Relaxed surfaces of Mn5As4 (Cmc21)

Miller indices refer to the conventional cell with roughly a = 3.5 Å, b = 13.1 Å, c = 11.9 Å. A slab's termination, or an adsorbate's site, needn't be the most stable one. Unless it was free, the lattice is the bulk crystal's, which may come from another functional.

A (130) slab (32 As and 40 Mn atoms, net moment 30.7 μB), relaxed in r2SCAN with the first 30 atoms held:
72
Lattice="8.8166 0 0 0 12.2442 0 0 0 25.8234" pbc="T T F"
As 1.516 6.824 10.825
As 4.523 9.456 10.881
Mn 1.879 9.61 11.122
Mn 7.888 6.032 11.23
As 8.069 9.698 11.379
As 2.199 12.167 11.385
As 8.293 3.576 11.562
As 5.347 6.045 11.557
Mn 8.475 12.154 11.712
Mn 5.667 3.488 11.819
As 6.03 0.701 12.116
As 3.023 3.333 12.061
Mn 6.289 8.246 12.329
Mn 3.392 7.545 12.363
Mn 1.132 5.135 12.92
Mn 4.051 11.257 12.904
Mn 1.791 1.423 13.46
Mn 7.711 2.124 13.494
As 7.97 6.824 13.707
As 2.16 9.456 13.763
Mn 8.332 9.61 14.004
Mn 5.525 6.032 14.112
As 5.707 9.698 14.261
As 8.653 12.167 14.267
As 5.93 3.576 14.444
As 2.984 6.045 14.438
Mn 6.112 12.154 14.593
Mn 3.304 3.488 14.701
As 0.66 3.333 14.943
As 3.667 0.701 14.998
As 3.837 6.909 7.935
Mn 3.701 2.171 8.008
As 6.691 9.447 8.137
As 4.519 12.041 8.139
Mn 4.111 9.442 8.337
As 1.929 3.774 8.442
Mn 1.449 6.241 8.413
As 1.608 9.585 8.449
As 0.089 1.144 8.511
As 7.732 6.059 8.577
Mn 6.508 1.109 8.75
Mn 2.153 12.005 8.847
Mn 8.417 10.979 8.867
Mn 8.185 3.605 8.977
As 5.58 3.345 9.193
Mn 5.77 7.394 9.402
Mn 8.589 8.182 9.479
Mn 3.601 5.171 9.876
Mn 6.038 11.192 10.138
Mn 1.411 2.219 10.466
Mn 4.191 1.394 10.589
Mn 0.992 7.516 15.235
Mn 3.772 8.341 15.358
Mn 7.962 5.07 15.685
Mn 1.582 11.293 15.948
Mn 5.411 2.059 16.344
Mn 8.23 1.271 16.422
As 8.42 9.467 16.63
Mn 5.815 9.727 16.847
Mn 5.583 4.857 16.956
Mn 3.03 5.883 16.977
Mn 7.491 7.231 17.073
As 6.267 12.181 17.246
As 5.094 7.266 17.313
Mn 3.734 0.118 17.41
As 3.575 3.463 17.374
As 3.254 9.896 17.381
Mn 1.072 3.32 17.486
As 7.309 3.325 17.687
As 0.664 5.918 17.685
Mn 1.483 8.293 17.815
As 1.346 0.787 17.889

A (110) slab (24 As and 30 Mn atoms, net moment 21.4 μB), relaxed in r2SCAN with the first 22 atoms held:
54
Lattice="7.0679 0 0 0 12.2442 0 0 0 25.265" pbc="T T F"
Mn 4.736 6.032 10.735
As 4.963 9.698 10.797
As 5.242 3.576 10.873
Mn 5.469 12.154 10.935
Mn 0.239 5.135 11.437
Mn 1.061 1.423 11.662
As 1.522 9.456 11.788
As 2.55 6.045 12.069
Mn 2.949 3.488 12.178
As 3.401 0.701 12.302
Mn 3.725 8.246 12.39
Mn 5.498 2.124 12.875
As 5.822 6.824 12.963
Mn 6.274 9.61 13.087
As 6.673 12.167 13.196
As 0.634 3.333 13.477
Mn 1.094 7.545 13.603
Mn 1.916 11.257 13.828
Mn 3.754 6.032 14.33
As 3.981 9.698 14.392
As 4.26 3.576 14.468
Mn 4.487 12.154 14.53
As 0.041 3.175 6.903
Mn 1.733 1.629 8.056
Mn 5.715 4.806 8.133
Mn 1.273 4.998 8.126
As 3.545 5.914 8.339
As 2.532 9.48 8.407
As 4.09 0.891 8.659
Mn 4.587 8.148 8.895
Mn 6.282 2.083 9.045
Mn 3.657 3.348 9.009
As 6.82 6.841 9.226
As 0.49 12.165 9.495
Mn 0.289 9.611 9.591
Mn 2.08 7.426 9.938
As 1.455 3.355 10.094
Mn 2.849 11.352 10.204
Mn 6.374 5.23 15.061
As 0.701 9.477 15.171
Mn 0.075 1.304 15.327
Mn 1.866 3.488 15.674
As 1.665 6.043 15.77
As 2.403 0.719 16.039
Mn 2.941 8.205 16.22
Mn 5.566 9.47 16.256
Mn 4.636 2.026 16.37
As 5.133 7.013 16.606
As 6.691 3.358 16.858
As 5.678 12.036 16.926
Mn 3.508 10.928 17.132
Mn 0.882 11.12 17.139
Mn 0.422 7.751 17.209
As 2.114 9.297 18.362
